Relaxed crystal structures

RaWO4 (I41/a), relaxed in r2SCAN:
{"group": "I4_1/a", "origin": 2, "cell": {"a": 5.739, "c": 13.104}, "sites": [["Ra", "4a", 0, 0.25, 0.125], ["W", "4b", 0, 0.25, 0.625], ["O", "16f", 0.1154, -0.0201, 0.2987]]}

AlTaO4 (F-43m), relaxed in r2SCAN:
{"group": "F-43m", "cell": {"a": 8.272}, "sites": [["Al", "4a", 0, 0, 0], ["Ta", "4c", 0.25, 0.25, 0.25], ["O", "16e", 0.1218, 0.1218, 0.1218]]}
